Relaxed point defects in Zr4SSe7 (P3m1)

Each is one defect in a periodic cell, named by the atoms that it adds and removes. Nearby atoms may have rearranged, and its site needn't be the most stable one. Unless it was free, the lattice is the bulk crystal's, which may come from another functional.

Zr in place of one S atom (S3Se28Zr17, charge +6), loosely relaxed in r2SCAN+rVV10:
48
Lattice="-3.7734 6.5357 -6.1604 3.7734 -6.5357 -6.1604 -11.3201 -6.5357 0" pbc="T T T"
Se -9.272 -7.478 -10.801
Se -11.108 -4.291 -10.803
Se -3.884 -4.259 -10.817
Se -5.636 -1.233 -10.822
Se -1.812 -1.047 -10.722
Zr -7.686 -4.421 -8.989
Se -7.735 -8.58 -7.787
Se -5.718 -5.466 -7.825
Se -1.861 -5.463 -7.759
Se -11.296 -2.41 -7.784
Se -7.594 -2.206 -7.815
Se -5.663 1.116 -7.758
Se -9.517 -5.493 -7.675
Se 1.908 -5.388 -7.722
Se -3.811 -2.199 -7.708
Se 0.009 -2.141 -7.682
Se -1.851 1.078 -7.679
Se -3.712 4.343 -7.719
Zr -5.873 -9.681 -6.527
Zr -11.321 -0.249 -6.523
Zr -3.627 -6.635 -6.193
Zr -1.891 -3.324 -6.168
Zr -3.825 0.025 -6.166
Zr -7.561 0.181 -6.183
Zr 0.111 -6.446 -6.108
Zr -5.604 -3.234 -6.055
Zr -5.53 3.318 -6.109
Zr 1.791 -3.282 -6.046
Zr -0.192 -0.111 -5.982
Zr -1.946 3.193 -6.043
Zr -7.591 -6.536 -5.917
Zr -9.458 -3.307 -5.91
Se -5.612 -7.728 -4.683
S -0.022 -4.367 -4.688
S -7.52 -4.344 -4.685
Se -9.498 -0.997 -4.679
S -3.793 2.166 -4.687
Se -3.795 -4.439 -4.616
Se -5.741 -1.067 -4.613
Se -9.457 -7.613 -4.489
Se -11.323 -4.389 -4.485
Se -1.987 -1.149 -4.51
Se -9.401 -5.429 -1.672
Se -5.672 -5.421 -1.666
Se -7.529 -2.201 -1.671
Se -3.568 -2.059 -1.709
Zr -5.394 -3.115 -0.384
Zr -11.273 -6.509 -0.045

Zr in place of one S atom (S3Se28Zr17, charge -2), loosely relaxed in r2SCAN+rVV10:
48
Lattice="-3.7734 6.5357 -6.1604 3.7734 -6.5357 -6.1604 -11.3201 -6.5357 0" pbc="T T T"
Se -3.814 -4.379 -10.778
Se -11.266 -4.336 -10.774
Se -1.875 -1.085 -10.768
Zr -7.549 -4.349 -9.095
Se -5.564 -5.503 -7.953
Se -9.531 -5.501 -7.941
Se -7.553 -2.058 -7.946
Se -7.573 -8.73 -7.81
Se -11.35 -2.187 -7.804
Se -3.75 -2.16 -7.765
Se -1.892 1.105 -7.762
Se -1.878 -5.447 -7.746
Se 0.022 -2.187 -7.74
Se -5.658 1.088 -7.745
Zr -5.719 -9.725 -6.269
Zr -7.542 -6.418 -6.307
Zr -9.333 -3.322 -6.303
Zr -5.764 -3.325 -6.297
Zr -11.277 -0.086 -6.262
Zr -11.189 -6.447 -6.196
Zr -3.906 -6.446 -6.197
Zr -1.887 -3.25 -6.161
Zr -7.543 -0.153 -6.191
Zr -3.755 -0.004 -6.157
Zr -1.882 3.214 -6.15
Zr -0.051 -6.507 -6.133
Zr 1.86 -3.255 -6.149
Zr -5.663 3.21 -6.142
S -7.535 -4.35 -4.81
S -0.005 -4.34 -4.762
S -3.766 2.172 -4.76
Se -9.395 -7.612 -4.625
Se -5.677 -7.649 -4.618
Se -1.932 -7.647 -4.622
Se -11.283 -4.324 -4.606
Se -3.794 -4.327 -4.616
Se -13.169 -1.056 -4.634
Se -9.464 -1.095 -4.612
Se -5.643 -1.117 -4.621
Se -1.856 -1.072 -4.624
Se -9.414 -5.439 -1.572
Se -5.668 -5.427 -1.59
Se -7.539 -2.194 -1.583
Se -3.786 -2.181 -1.56
Se -0.004 -2.185 -1.57
Se -1.906 1.086 -1.59
Zr -5.657 -3.273 -0.051
Zr -0.028 0.002 -0.047

Zr in place of one S atom (S3Se28Zr17, charge +3, atomic moments summing to 0.7 μB), loosely relaxed in r2SCAN+rVV10:
48
Lattice="-3.7734 6.5357 -6.1604 3.7734 -6.5357 -6.1604 -11.3201 -6.5357 0" pbc="T T T"
Zr -11.301 -6.531 -12.298
Se -3.867 -4.348 -10.82
Se -5.682 -1.158 -10.818
Se -9.333 -7.528 -10.717
Se -11.173 -4.326 -10.71
Se -1.871 -1.079 -10.717
Zr -7.757 -4.427 -9.213
Se -5.752 -5.431 -7.867
Se -7.549 -2.2 -7.88
Se -1.852 -5.444 -7.782
Se -5.646 1.12 -7.77
Se -7.614 -8.692 -7.694
Se -9.508 -5.524 -7.72
Se 1.922 -5.398 -7.698
Se -11.348 -2.255 -7.741
Se -3.769 -2.174 -7.736
Se 0.027 -2.155 -7.676
Se -1.858 1.094 -7.689
Se -3.724 4.361 -7.695
Zr -5.694 -9.788 -6.311
Zr -11.315 -0.085 -6.322
Zr -3.67 -6.573 -6.24
Zr -1.849 -3.275 -6.173
Zr -3.795 0.035 -6.176
Zr -7.567 0.055 -6.239
Zr 0.064 -6.474 -6.126
Zr -9.432 -3.293 -6.103
Zr -5.611 -3.238 -6.122
Zr -5.593 3.276 -6.125
Zr -7.555 -6.577 -6.006
Zr 1.854 -3.281 -6.046
Zr -0.087 -0.019 -6.03
Zr -1.908 3.239 -6.045
S -7.535 -4.339 -4.787
Se -5.582 -7.657 -4.654
S -0.025 -4.362 -4.706
Se -9.46 -1.028 -4.656
S -3.796 2.158 -4.716
Se -3.796 -4.414 -4.643
Se -5.724 -1.077 -4.631
Se -9.431 -7.599 -4.491
Se -11.299 -4.329 -4.497
Se -1.94 -1.113 -4.543
Se -5.689 -5.441 -1.666
Se -7.549 -2.199 -1.665
Se -9.436 -5.446 -1.612
Se -3.704 -2.134 -1.615
Zr -5.565 -3.22 -0.215

Zr in place of one S atom (S3Se28Zr17, charge +1, atomic moments summing to 0.4 μB), loosely relaxed in r2SCAN+rVV10:
48
Lattice="-3.7734 6.5357 -6.1604 3.7734 -6.5357 -6.1604 -11.3201 -6.5357 0" pbc="T T T"
Se -9.365 -7.55 -10.751
Se -11.219 -4.337 -10.753
Se -3.88 -4.347 -10.798
Se -5.711 -1.186 -10.802
Se -1.877 -1.084 -10.721
Zr -7.659 -4.409 -9.02
Se -5.596 -5.397 -7.861
Se -7.656 -8.683 -7.794
Se -9.577 -5.528 -7.807
Se -11.349 -2.289 -7.799
Se -7.473 -2.138 -7.847
Se -1.852 -5.426 -7.713
Se 1.872 -5.426 -7.698
Se -3.773 -2.176 -7.681
Se 0.026 -2.182 -7.703
Se -5.63 1.106 -7.712
Se -1.876 1.111 -7.705
Se -3.761 4.33 -7.699
Zr -5.808 -9.723 -6.348
Zr -11.324 -0.175 -6.343
Zr -3.803 -6.568 -6.225
Zr -7.552 -6.449 -6.211
Zr -9.372 -3.317 -6.205
Zr -7.59 0.002 -6.212
Zr -11.248 -6.499 -6.084
Zr -0.004 -6.474 -6.106
Zr -1.827 -3.219 -6.13
Zr 1.843 -3.247 -6.058
Zr -3.7 0.031 -6.13
Zr -5.61 3.233 -6.109
Zr -1.888 3.217 -6.06
Zr -5.628 -3.25 -6.042
S -7.566 -4.364 -4.769
S -0.016 -4.358 -4.699
S -3.782 2.169 -4.7
Se -5.635 -7.713 -4.642
Se -3.784 -4.416 -4.607
Se -5.715 -1.071 -4.603
Se -9.497 -1.028 -4.635
Se -9.384 -7.611 -4.527
Se -11.287 -4.326 -4.523
Se -1.885 -1.086 -4.519
Se -9.419 -5.444 -1.584
Se -5.705 -5.444 -1.633
Se -7.566 -2.22 -1.641
Se -3.691 -2.129 -1.636
Zr -5.518 -3.183 -0.221
Zr -0.031 -0.02 -0.012

Zr in place of one S atom (S3Se28Zr17, charge +5, atomic moments summing to 0.4 μB), relaxed in r2SCAN+rVV10:
48
Lattice="-3.7734 6.5357 -6.1604 3.7734 -6.5357 -6.1604 -11.3201 -6.5357 0" pbc="T T T"
Se -9.317 -7.525 -10.764
Se -11.175 -4.306 -10.764
Se -3.863 -4.291 -10.811
Se -5.652 -1.198 -10.812
Se -1.843 -1.064 -10.722
Zr -7.652 -4.409 -9.082
Se -7.671 -8.636 -7.752
Se -5.714 -5.452 -7.826
Se -1.86 -5.461 -7.773
Se -11.314 -2.327 -7.751
Se -7.579 -2.217 -7.82
Se -5.661 1.117 -7.772
Se -9.48 -5.472 -7.71
Se 1.907 -5.398 -7.724
Se -3.793 -2.189 -7.731
Se 0.01 -2.152 -7.701
Se -1.861 1.083 -7.7
Se -3.721 4.35 -7.723
Zr -5.814 -9.722 -6.413
Zr -11.328 -0.176 -6.412
Zr -3.649 -6.616 -6.206
Zr -1.884 -3.316 -6.185
Zr -3.815 0.027 -6.182
Zr -7.556 0.151 -6.2
Zr 0.088 -6.46 -6.122
Zr 1.809 -3.286 -6.058
Zr -5.593 -3.229 -6.074
Zr -1.94 3.209 -6.057
Zr -5.552 3.307 -6.124
Zr -7.58 -6.549 -5.955
Zr -9.462 -3.291 -5.952
Zr -0.152 -0.088 -6.033
Se -5.605 -7.692 -4.658
S -0.028 -4.367 -4.707
S -7.518 -4.342 -4.726
Se -9.465 -1.01 -4.656
S -3.796 2.16 -4.706
Se -3.784 -4.43 -4.618
Se -5.727 -1.063 -4.616
Se -9.455 -7.609 -4.503
Se -11.317 -4.385 -4.501
Se -1.961 -1.133 -4.54
Se -5.685 -5.426 -1.653
Se -7.542 -2.209 -1.657
Se -3.632 -2.096 -1.675
Se -9.415 -5.435 -1.638
Zr -5.464 -3.153 -0.307
Zr -11.287 -6.517 -0.013

Zr in place of one S atom (S3Se28Zr17, charge -1, atomic moments summing to 0.4 μB), loosely relaxed in r2SCAN+rVV10:
48
Lattice="-3.7734 6.5357 -6.1604 3.7734 -6.5357 -6.1604 -11.3201 -6.5357 0" pbc="T T T"
Se -3.848 -4.363 -10.804
Se -1.855 -1.072 -10.758
Zr -7.553 -4.354 -9.01
Se -9.539 -5.504 -7.931
Se -5.561 -5.501 -7.942
Se -7.546 -2.058 -7.936
Se -7.652 -8.68 -7.841
Se -11.345 -2.289 -7.847
Se -3.76 -2.17 -7.759
Se -1.87 -5.432 -7.725
Se 0.005 -2.191 -7.737
Se -5.644 1.095 -7.73
Se -1.895 1.103 -7.732
Zr -5.826 -9.654 -6.366
Zr -11.276 -0.223 -6.368
Zr -7.551 -6.379 -6.29
Zr -9.303 -3.347 -6.287
Zr -5.777 -3.336 -6.284
Zr -11.199 -6.47 -6.177
Zr -3.895 -6.458 -6.199
Zr -7.545 -0.136 -6.195
Zr -0.028 -6.473 -6.108
Zr -1.912 -3.244 -6.146
Zr 1.817 -3.236 -6.125
Zr -3.77 -0.032 -6.144
Zr -5.621 3.211 -6.114
Zr -1.895 3.196 -6.124
S -7.529 -4.345 -4.757
S -0.014 -4.339 -4.734
S -3.765 2.162 -4.735
Se -7.471 -10.854 -4.646
Se -5.68 -7.666 -4.633
Se -1.934 -7.683 -4.647
Se -9.384 -7.597 -4.602
Se -11.275 -4.33 -4.605
Se -3.802 -4.347 -4.607
Se -9.482 -1.084 -4.632
Se -5.669 -1.118 -4.61
Se -1.858 -1.068 -4.604
Se -13.135 -1.038 -4.645
Se -9.381 -5.417 -1.561
Se -5.699 -5.42 -1.589
Se -7.544 -2.222 -1.589
Se -0.011 -2.202 -1.569
Se -3.704 -2.136 -1.613
Se -1.911 1.094 -1.569
Zr -5.527 -3.19 -0.182
Zr -0.01 -0.005 -0.049

Zr in place of one Se atom (S4Se27Zr17, charge +2), loosely relaxed in r2SCAN+rVV10:
48
Lattice="-3.7734 6.5357 -6.1604 3.7734 -6.5357 -6.1604 -11.3201 -6.5357 0" pbc="T T T"
S -7.574 -4.333 -10.92
Se -9.45 -7.586 -10.737
Se -11.387 -4.341 -10.697
Se -3.839 -4.256 -10.659
Se -1.892 -1.104 -10.712
Se -5.581 -1.149 -10.623
Zr -3.831 -6.507 -9.246
Se -5.714 1.14 -7.767
Se -1.894 1.142 -7.786
Se -9.398 -5.488 -7.697
Se -1.919 -5.439 -7.682
Se -11.346 -2.172 -7.706
Se -7.546 -2.168 -7.717
Se -0.095 -2.178 -7.733
Se -7.595 -8.622 -7.637
Se -3.891 -2.189 -7.631
Zr -9.434 -3.311 -6.202
Zr 1.767 -3.318 -6.167
Zr -0.099 0.017 -6.18
Zr -11.373 0.095 -6.214
Zr -7.622 0.073 -6.196
Zr -3.755 0.162 -6.226
Zr -9.466 3.22 -6.173
Zr -5.582 3.295 -6.191
Zr -7.547 -13.032 -6.14
Zr -5.747 -9.816 -6.054
Zr 0.065 -6.547 -6.098
Zr -13.222 -3.214 -6.103
Zr -1.924 -3.21 -6.047
Zr -3.597 -6.676 -5.924
Zr -7.789 -6.634 -5.902
Zr -5.767 -3.002 -5.945
S -7.556 -4.361 -4.775
S -0.054 -4.359 -4.729
S -3.797 2.203 -4.737
Se -5.694 -7.568 -4.567
Se -3.902 -4.395 -4.641
Se -11.332 -4.323 -4.59
Se -1.933 -1.04 -4.564
Se -9.575 -7.667 -4.476
Se -9.552 -1.038 -4.538
Se -5.558 -0.968 -4.446
Se -9.504 -5.369 -1.587
Se -5.723 -5.421 -1.644
Se -7.612 -2.181 -1.589
Se -0.012 -2.131 -1.579
Se -1.922 1.103 -1.584
Se -3.789 -2.168 -1.526

Zr in place of one Se atom (S4Se27Zr17, charge +4), relaxed in r2SCAN+rVV10:
48
Lattice="-3.7734 6.5357 -6.1604 3.7734 -6.5357 -6.1604 -11.3201 -6.5357 0" pbc="T T T"
S -7.554 -4.286 -10.905
Se -3.821 -4.365 -10.751
Se -5.696 -1.092 -10.754
Se -9.417 -7.635 -10.655
Se -1.888 -1.125 -10.686
Se -11.288 -4.312 -10.618
Se -5.648 -5.461 -7.795
Se -1.824 -5.409 -7.754
Se -5.683 1.077 -7.756
Se -7.571 -8.726 -7.694
Se -9.508 -5.397 -7.658
Se -7.681 -2.218 -7.743
Se -3.743 -2.175 -7.725
Se 0.006 -2.124 -7.667
Se -1.87 1.18 -7.668
Se -3.689 4.324 -7.674
Zr -5.583 -9.823 -6.295
Zr -7.526 -6.455 -6.292
Zr -3.642 -6.459 -6.267
Zr -5.649 -3.263 -6.201
Zr 1.801 -3.317 -6.178
Zr -7.57 -0.013 -6.186
Zr 0.022 -6.531 -6.069
Zr -1.873 -3.25 -6.069
Zr -3.847 -0.017 -6.142
Zr -0.113 0.062 -6.102
Zr -5.708 3.213 -6.142
Zr -3.776 6.402 -6.107
Zr -9.339 -3.31 -5.953
Zr -11.31 0.104 -5.956
Zr -2.025 3.191 -5.9
S -7.489 -4.397 -4.742
S 0.015 -4.346 -4.707
S -3.851 2.131 -4.667
Se -5.63 -7.608 -4.573
Se -3.796 -4.385 -4.594
Se -5.695 -1.128 -4.591
Se -9.372 -7.622 -4.45
Se -11.323 -4.336 -4.495
Se -9.431 -1.088 -4.527
Se -1.92 -1.072 -4.525
Zr -7.43 -8.656 -3.127
Se -5.762 -5.542 -1.584
Se -7.553 -2.159 -1.634
Se -3.754 -2.155 -1.561
Se -9.428 -5.534 -1.497
Se -1.838 1.068 -1.507
Zr -5.652 -3.261 -0.038

Zr in place of one Se atom (S4Se27Zr17, charge +6), relaxed in r2SCAN+rVV10:
48
Lattice="-3.7734 6.5357 -6.1604 3.7734 -6.5357 -6.1604 -11.3201 -6.5357 0" pbc="T T T"
Se -3.87 -4.371 -10.767
S -7.564 -4.123 -10.83
Se -1.896 -1.137 -10.695
Se -9.42 -7.66 -10.632
Se -11.241 -4.277 -10.615
Se -5.641 -5.451 -7.857
Se -1.749 -5.366 -7.819
Se -3.746 -2.168 -7.772
Se -5.737 1.045 -7.758
Se -7.59 -8.737 -7.746
Se -7.812 -2.271 -7.699
Se 0.033 -2.092 -7.663
Se -9.647 0.908 -7.703
Se -9.495 -5.354 -7.609
Se -1.917 1.232 -7.619
Se -3.668 4.258 -7.618
Zr -5.592 -9.778 -6.372
Zr -7.492 -6.49 -6.368
Zr -3.576 -6.42 -6.396
Zr -5.592 -3.285 -6.247
Zr 1.805 -3.315 -6.165
Zr -3.902 -0.067 -6.162
Zr -7.618 -0.038 -6.163
Zr -5.784 3.19 -6.162
Zr 0.063 -6.512 -6.093
Zr -1.837 -3.225 -6.093
Zr -0.147 0.095 -6.095
Zr -3.765 6.361 -6.099
Zr -9.19 -3.422 -5.752
Zr -11.332 0.288 -5.754
Zr -2.205 3.084 -5.716
Se -5.533 -7.551 -4.674
Se -1.937 -7.61 -4.656
S -7.352 -4.488 -4.667
Se -3.785 -4.407 -4.652
S 0.022 -4.343 -4.714
Se -5.723 -1.164 -4.608
S -4.008 2.044 -4.572
Se -11.344 -4.327 -4.468
Se -9.469 -1.11 -4.495
Se -1.935 -1.073 -4.535
Se -9.319 -7.599 -4.45
Zr -7.306 -8.584 -3.302
Se -7.54 -2.156 -1.697
Se -3.751 -2.159 -1.612
Se -1.796 1.075 -1.505
Se -9.385 -5.545 -1.45
Zr -5.64 -3.202 -0.089

Zr in place of one Se atom (S4Se27Zr17, charge -2), loosely relaxed in r2SCAN+rVV10:
48
Lattice="-3.7734 6.5357 -6.1604 3.7734 -6.5357 -6.1604 -11.3201 -6.5357 0" pbc="T T T"
Zr -5.701 -3.37 -12.181
Se -11.323 -4.36 -10.75
Se -9.458 -7.638 -10.7
S -7.633 -4.306 -10.72
Se -5.655 -1.06 -10.679
Se -1.915 -1.072 -10.75
Se -3.723 -4.309 -10.535
Zr -5.831 -5.369 -9.473
Se -7.505 -8.684 -7.699
Se -1.932 -5.463 -7.735
Se -9.332 -5.411 -7.731
Se -11.328 -2.163 -7.683
Se -7.491 -2.2 -7.73
Se -3.808 -2.213 -7.688
Se 0 -2.182 -7.747
Se -9.427 1.078 -7.698
Se -5.703 1.055 -7.705
Se -1.887 1.095 -7.745
Se -3.804 4.33 -7.69
Zr -9.395 -9.823 -6.168
Zr -11.273 -6.483 -6.219
Zr 0.006 -6.549 -6.154
Zr -15.069 -0.022 -6.158
Zr -5.503 -9.9 -6.135
Zr -3.709 -6.602 -6.104
Zr -7.525 -6.548 -6.09
Zr -1.838 -3.264 -6.132
Zr -9.411 -3.114 -6.122
Zr -3.793 0.05 -6.147
Zr -5.774 3.175 -6.097
Zr -1.906 3.282 -6.126
Zr -5.702 -3.209 -6.046
Zr -7.637 0.036 -6.012
Zr -11.245 0.081 -6.018
S -7.527 -4.369 -4.767
S 0.025 -4.356 -4.776
S -3.77 2.154 -4.744
Se -9.412 -7.613 -4.592
Se -5.643 -7.61 -4.583
Se -11.308 -4.372 -4.595
Se -3.768 -4.366 -4.603
Se -1.856 -1.074 -4.619
Se -5.629 -1.087 -4.506
Se -9.45 -1.182 -4.374
Se -9.423 -5.478 -1.563
Se -7.532 -2.151 -1.569
Se -1.881 1.077 -1.584
Se -3.796 -2.204 -1.524

Zr in place of one Se atom (S4Se27Zr17, charge +3, atomic moments summing to 0.7 μB), relaxed in r2SCAN+rVV10:
48
Lattice="-3.7734 6.5357 -6.1604 3.7734 -6.5357 -6.1604 -11.3201 -6.5357 0" pbc="T T T"
S -7.577 -4.333 -10.93
Se -9.451 -7.583 -10.719
Se -11.395 -4.357 -10.692
Se -3.811 -4.276 -10.672
Se -1.888 -1.107 -10.713
Se -5.583 -1.156 -10.625
Zr -3.84 -6.496 -9.226
Se -5.705 1.123 -7.759
Se -1.893 1.147 -7.793
Se -3.838 -8.7 -7.726
Se -9.398 -5.506 -7.709
Se -1.924 -5.432 -7.681
Se -11.331 -2.171 -7.712
Se -7.539 -2.166 -7.709
Se -0.091 -2.182 -7.728
Se -7.596 -8.629 -7.641
Se -3.886 -2.195 -7.639
Zr -9.435 -3.339 -6.199
Zr 1.77 -3.32 -6.169
Zr -0.096 0.021 -6.186
Zr -11.406 0.087 -6.217
Zr -7.639 0.079 -6.23
Zr -3.736 0.151 -6.239
Zr -9.464 3.233 -6.167
Zr -5.582 3.313 -6.215
Zr -7.555 -13.041 -6.145
Zr 0.057 -6.547 -6.092
Zr -13.202 -3.207 -6.098
Zr -5.762 -9.806 -6.038
Zr -1.928 -3.208 -6.043
Zr -7.8 -6.649 -5.901
Zr -3.611 -6.647 -5.904
Zr -5.751 -3.008 -5.942
S -7.536 -4.368 -4.785
S -3.803 2.203 -4.766
S -0.053 -4.352 -4.731
Se -5.697 -7.557 -4.553
Se -3.887 -4.374 -4.598
Se -11.326 -4.333 -4.576
Se -9.529 -1.043 -4.551
Se -1.928 -1.028 -4.561
Se -9.594 -7.672 -4.47
Se -5.589 -0.957 -4.449
Se -9.507 -5.356 -1.587
Se -5.729 -5.421 -1.646
Se 0.004 -2.14 -1.589
Se -1.923 1.095 -1.584
Se -3.808 -2.157 -1.538

Zr in place of one Se atom (S4Se27Zr17, charge +5, atomic moments summing to 0.5 μB), loosely relaxed in r2SCAN+rVV10:
48
Lattice="-3.7734 6.5357 -6.1604 3.7734 -6.5357 -6.1604 -11.3201 -6.5357 0" pbc="T T T"
S -7.566 -4.215 -10.869
Se -3.841 -4.368 -10.763
Se -1.894 -1.13 -10.69
Se -9.413 -7.646 -10.649
Se -11.258 -4.302 -10.606
Se -5.644 -5.461 -7.823
Se -1.788 -5.39 -7.786
Se -5.712 1.059 -7.76
Se -7.584 -8.732 -7.728
Se 1.963 -5.456 -7.657
Se -7.74 -2.24 -7.735
Se -3.751 -2.17 -7.74
Se 0.03 -2.105 -7.653
Se -9.502 -5.388 -7.637
Se -1.89 1.204 -7.644
Se -3.678 4.292 -7.642
Zr -5.596 -9.791 -6.336
Zr -7.504 -6.483 -6.33
Zr -3.606 -6.435 -6.325
Zr -5.63 -3.277 -6.23
Zr 1.812 -3.312 -6.158
Zr -7.601 -0.026 -6.18
Zr -3.872 -0.037 -6.154
Zr -5.746 3.201 -6.154
Zr 0.044 -6.514 -6.083
Zr -1.847 -3.242 -6.082
Zr -0.133 0.08 -6.084
Zr -3.77 6.381 -6.091
Zr -9.258 -3.371 -5.871
Zr -11.321 0.207 -5.873
Zr -2.128 3.126 -5.803
S -7.436 -4.443 -4.705
S 0.025 -4.342 -4.704
Se -5.577 -7.578 -4.626
Se -1.925 -7.63 -4.633
Se -3.798 -4.385 -4.628
Se -5.706 -1.141 -4.61
S -3.929 2.091 -4.608
Se -11.328 -4.329 -4.483
Se -9.453 -1.1 -4.526
Se -1.929 -1.078 -4.527
Se -9.348 -7.603 -4.44
Zr -7.371 -8.623 -3.188
Se -7.548 -2.153 -1.659
Se -5.812 -5.579 -1.579
Se -3.755 -2.161 -1.584
Se -9.416 -5.534 -1.479
Zr -5.648 -3.241 -0.069

Zr in place of one Se atom (S4Se27Zr17, charge -1, atomic moments summing to 0.4 μB), loosely relaxed in r2SCAN+rVV10:
48
Lattice="-3.7734 6.5357 -6.1604 3.7734 -6.5357 -6.1604 -11.3201 -6.5357 0" pbc="T T T"
Zr -5.69 -3.402 -12.195
Se -11.327 -4.363 -10.756
Se -1.9 -1.073 -10.759
Se -9.451 -7.631 -10.715
S -7.645 -4.306 -10.737
Se -3.698 -4.296 -10.551
Se -5.587 -1.098 -10.646
Zr -5.814 -5.377 -9.549
Se -1.894 1.096 -7.775
Se -3.758 -8.659 -7.704
Se -7.508 -8.65 -7.672
Se -1.958 -5.484 -7.701
Se -9.308 -5.436 -7.713
Se -11.316 -2.165 -7.706
Se -7.483 -2.206 -7.7
Se -3.835 -2.226 -7.67
Se -0.023 -2.197 -7.745
Se -5.705 1.062 -7.719
Se -3.789 4.339 -7.701
Zr 0.051 -6.55 -6.176
Zr -11.316 -6.483 -6.241
Zr 1.908 -3.326 -6.188
Zr -15.048 -0.009 -6.173
Zr -3.782 0.084 -6.176
Zr -5.517 -9.893 -6.14
Zr -1.853 -3.274 -6.121
Zr -13.203 -3.233 -6.139
Zr -9.425 -3.143 -6.13
Zr -5.754 3.193 -6.123
Zr -3.618 -6.656 -5.992
Zr -7.64 -6.606 -5.976
Zr -5.696 -3.091 -5.959
Zr -11.23 0.084 -6.039
Zr -7.661 0.066 -6.029
S -7.509 -4.371 -4.776
S 0.025 -4.357 -4.78
S -3.763 2.161 -4.767
Se -9.485 -7.659 -4.553
Se -5.645 -7.602 -4.574
Se -11.321 -4.383 -4.596
Se -3.795 -4.376 -4.592
Se -1.855 -1.067 -4.63
Se -5.632 -1.016 -4.476
Se -9.449 -1.203 -4.396
Se -9.417 -5.465 -1.578
Se -5.658 -5.458 -1.579
Se -1.878 1.075 -1.62
Se -3.798 -2.202 -1.534
